Relaxed structures: Ni4Au2Sn7

The outermost plane of Sn on both faces of a (001) film of Ni4Au2Sn7 was replaced by Si, In or Pb. The film has 13 atoms in its cell. They relaxed, at the in-plane lattice that an earlier step gave it.

A (001) film of Ni4Au2Sn7, about 8 Å thick (on the ordered crystal's own axes), relaxed in PBEsol:
13
Lattice="4.1688 0 0 -2.0844 7.2104 0 0 0 20.0078" pbc="T T F"
Sn 2.084 4.679 6.546
Sn 0 2.504 6.967
Ni 2.084 7.179 7.043
Sn 2.084 0.437 8.36
Ni 2.084 3.077 8.628
Au 2.084 5.714 9.19
Sn 0 3.683 10.004
Au 2.084 1.651 10.817
Ni 2.084 4.288 11.38
Sn 2.084 6.928 11.647
Ni 2.084 0.186 12.964
Sn 0 4.861 13.041
Sn 2.084 2.686 13.462

A (001) film of Ni4Au2Sn7, about 8 Å thick (on the ordered crystal's own axes), with Si for the outermost Sn, relaxed in PBEsol:
13
Lattice="4.1688 0 0 -2.0844 7.2104 0 0 0 19.9157" pbc="T T F"
Sn 0 2.559 6.855
Si 2.084 4.691 6.939
Ni 2.084 6.966 6.946
Sn 2.084 0.437 8.192
Ni 2.084 3.122 8.528
Au 2.084 5.747 9.257
Sn 0 3.683 9.958
Au 2.084 1.618 10.659
Ni 2.084 4.244 11.388
Sn 2.084 6.928 11.723
Ni 2.084 0.399 12.97
Si 2.084 2.674 12.977
Sn 0 4.806 13.061

A (001) film of Ni4Au2Sn7, about 8 Å thick (on the ordered crystal's own axes), with In for the outermost Sn, relaxed in PBEsol:
13
Lattice="4.1688 0 0 -2.0844 7.2104 0 0 0 19.9157" pbc="T T F"
In 2.084 4.708 6.503
Ni 0 0.001 6.945
Sn 0 2.519 6.98
Sn 2.084 0.452 8.283
Ni 2.084 3.078 8.642
Au 2.084 5.774 9.117
Sn 0 3.683 9.958
Au 2.084 1.591 10.799
Ni 2.084 4.287 11.274
Sn 2.084 6.913 11.633
Sn 0 4.846 12.936
Ni 2.084 0.154 12.97
In 2.084 2.658 13.413

A (001) film of Ni4Au2Sn7, about 8 Å thick (on the ordered crystal's own axes), with Pb for the outermost Sn, relaxed in PBEsol:
13
Lattice="4.1688 0 0 -2.0844 7.2104 0 0 0 19.9157" pbc="T T F"
Pb 2.084 4.73 6.304
Sn 0 2.524 6.953
Ni 0 0.022 7.053
Sn 2.084 0.437 8.352
Ni 2.084 3.084 8.579
Au 2.084 5.69 9.12
Sn 0 3.683 9.958
Au 2.084 1.675 10.796
Ni 2.084 4.281 11.337
Sn 2.084 6.928 11.564
Ni 2.084 0.133 12.863
Sn 0 4.841 12.963
Pb 2.084 2.635 13.611
